Tetragonal CaSc2Si2 from first principles

The formula and the starting structure were drawn at random, so another structure may well be more stable.

How was it computed?
Structure relaxed by PBEsol in the program GPAW. Also run on that structure: G0W0@PBEsol (VASP) and r2SCAN (VASP). Relaxed separately: the machine-learned potential PET-OMAD-S.

Computing times, on virtual CPUs of a shared server
Method | k-points | One run
PBEsol (GPAW) | 6×6×4 | 88 s on 2 CPUs
r2SCAN (VASP) | 6×6×4 | not given
HSE06 (VASP) | 3×3×3 | not given
G0W0@PBEsol (VASP) | 3×3×2 | not given
PET-OMAD-S | n/a | under 1 s on 1 CPU
One run is the wall time to compute the 5-atom cell from scratch, at fixed geometry with those k-points, plus any analysis of its bands, orbitals and charges, which differs between methods.

A machine-learned potential finds that this structure, once disturbed, distorts and gains at least 209 meV per atom. The G0W0@PBEsol k-mesh misses a band edge, which was reached by a step of 0.44 eV along the PBEsol bands.

Where are the atoms?
data_CaSc2Si2
_symmetry_space_group_name_H-M 'P4mm'
_symmetry_Int_Tables_number 99
_cell_length_a 4.786
_cell_length_b 4.786
_cell_length_c 6.326
_cell_angle_alpha 90
_cell_angle_beta 90
_cell_angle_gamma 90
loop_
_atom_site_label
_atom_site_fract_x
_atom_site_fract_y
_atom_site_fract_z
Si1 0 0 0.2696
Si2 0.5 0.5 0.8993
Ca1 0.5 0.5 0.4469
Sc1 0 0.5 0.05

What is known of its stability?
At 0 K, PET-OMAD-S finds no imaginary vibration in a supercell of 40 atoms.

What does the calculation predict?
Property | Method and value
Band gap (eV) | PBEsol gives 0.06, G0W0@PBEsol gives 0.66, r2SCAN gives 0.29
Formation energy (eV/atom) | PBEsol gives −0.252, PET-OMAD-S gives −0.265
Volume per atom (Å³) | PBEsol gives 28.98, PET-OMAD-S gives 28.90
Bulk modulus (GPa) | PET-OMAD-S gives 38